Relaxed structures: CoAl(110) on Mo2C(111) (ζ-Fe2N structure)

The metal film is strained to fit the substrate, and the learned potential PET-MAD placed it. DFT then relaxed the substrate's upper half and the film's two nearest planes, with the rest of the film rigid.

The substrate's slab alone (24 C and 48 Mo atoms), relaxed in r2SCAN+rVV10:
72
Lattice="7.0197 0 0 0.6768 13.955 0 0 0 27.1578" pbc="T T F"
Mo 2.748 0.836 5.5
Mo 6.596 7.814 5.5
Mo 5.554 0.463 6.064
C 4.188 2.102 6.064
C 2.575 5.329 6.086
Mo 2.382 7.441 6.064
C 1.017 9.079 6.064
C 6.423 12.306 6.086
Mo 4.606 5.487 6.278
Mo 1.435 12.465 6.278
Mo 0.549 5.262 6.609
Mo 4.397 12.239 6.609
C 0.608 3.217 6.891
Mo 2.688 3.382 6.91
C 4.456 10.195 6.891
Mo 6.536 10.36 6.91
C 6.091 6.743 7.039
C 2.92 13.72 7.039
Mo 5.583 3.144 7.264
Mo 2.412 10.121 7.264
Mo 0.728 1.204 7.472
Mo 4.576 8.181 7.472
Mo 3.727 0.91 8.03
Mo 0.555 7.887 8.03
Mo 2.688 6.031 8.271
Mo 6.537 13.009 8.271
Mo 5.586 5.739 8.809
Mo 2.415 12.717 8.809
Mo 0.778 3.809 9.06
Mo 4.626 10.787 9.06
C 0.285 0.193 9.286
C 5.719 3.682 9.286
C 4.134 7.171 9.286
C 2.548 10.659 9.286
Mo 3.641 3.549 9.51
Mo 7.489 10.526 9.51
Mo 5.911 1.667 9.886
Mo 2.739 8.644 9.886
C 3.815 1.529 10.08
C 2.189 4.955 10.085
C 0.644 8.506 10.08
C 6.038 11.933 10.085
Mo 1.723 1.365 10.323
Mo 5.571 8.343 10.323
Mo 0.777 6.443 10.542
Mo 4.625 13.42 10.542
Mo 3.652 6.126 11.07
Mo 7.5 13.103 11.07
Mo 5.789 4.29 11.322
Mo 2.618 11.267 11.322
Mo 1.767 3.978 11.904
Mo 5.615 10.956 11.904
Mo 3.939 2.05 12.102
Mo 0.767 9.027 12.102
C 7.273 5.431 12.305
C 4.102 12.409 12.305
Mo 6.83 1.809 12.45
C 1.894 1.969 12.479
Mo 3.658 8.786 12.45
C 5.742 8.947 12.479
Mo 5.796 6.903 12.749
Mo 2.625 13.881 12.749
Mo 1.738 6.68 13.077
Mo 5.586 13.657 13.077
C 5.339 3.107 13.29
Mo 3.959 4.73 13.29
C 3.768 6.837 13.263
C 2.167 10.085 13.29
Mo 0.788 11.708 13.29
C 7.616 13.814 13.263
Mo 6.779 4.369 13.855
Mo 3.608 11.346 13.855

The strained film alone (36 Al and 36 Co atoms), relaxed in r2SCAN+rVV10:
72
Lattice="7.0197 0 0 0.6768 13.955 0 0 0 27.1578" pbc="T T F"
Al 0.276 1.355 15.801
Al 2.691 2.905 15.801
Al 5.106 4.456 15.801
Al 0.501 6.007 15.801
Al 2.916 7.557 15.801
Al 5.331 9.108 15.801
Al 0.727 10.658 15.801
Al 3.142 12.209 15.801
Al 5.557 13.759 15.801
Co 2.578 0.58 16.007
Co 4.993 2.13 16.007
Co 0.388 3.681 16.007
Co 2.803 5.231 16.007
Co 5.219 6.782 16.007
Co 0.614 8.332 16.007
Co 3.029 9.883 16.007
Co 5.444 11.434 16.007
Co 0.84 12.984 16.007
Co 6.088 0.579 17.947
Al 3.785 1.354 17.916
Co 1.483 2.13 17.947
Al 6.201 2.905 17.916
Co 3.898 3.68 17.947
Al 1.596 4.455 17.916
Co 6.313 5.231 17.947
Al 4.011 6.006 17.916
Co 1.709 6.781 17.947
Al 6.426 7.557 17.916
Co 4.124 8.332 17.947
Al 1.822 9.107 17.916
Co 6.539 9.882 17.947
Al 4.237 10.658 17.916
Co 1.934 11.433 17.947
Al 6.652 12.208 17.916
Co 4.349 12.983 17.947
Al 2.047 13.759 17.916
Co 2.577 0.579 19.926
Al 0.275 1.354 19.926
Co 4.993 2.129 19.926
Al 2.69 2.905 19.926
Co 0.388 3.68 19.926
Al 5.105 4.455 19.926
Co 2.803 5.23 19.926
Al 0.501 6.006 19.926
Co 5.218 6.781 19.926
Al 2.916 7.556 19.926
Co 0.614 8.331 19.926
Al 5.331 9.107 19.926
Co 3.029 9.882 19.926
Al 0.726 10.657 19.926
Co 5.444 11.432 19.926
Al 3.141 12.208 19.926
Co 0.839 12.983 19.926
Al 5.557 13.758 19.926
Co 6.087 0.579 21.919
Al 3.785 1.354 21.919
Co 1.483 2.129 21.919
Al 6.2 2.904 21.919
Co 3.898 3.68 21.919
Al 1.596 4.455 21.919
Co 6.313 5.23 21.919
Al 4.011 6.006 21.919
Co 1.708 6.781 21.919
Al 6.426 7.556 21.919
Co 4.123 8.331 21.919
Al 1.821 9.107 21.919
Co 6.539 9.882 21.919
Al 4.236 10.657 21.919
Co 1.934 11.432 21.919
Al 6.651 12.208 21.919
Co 4.349 12.983 21.919
Al 2.047 13.758 21.919
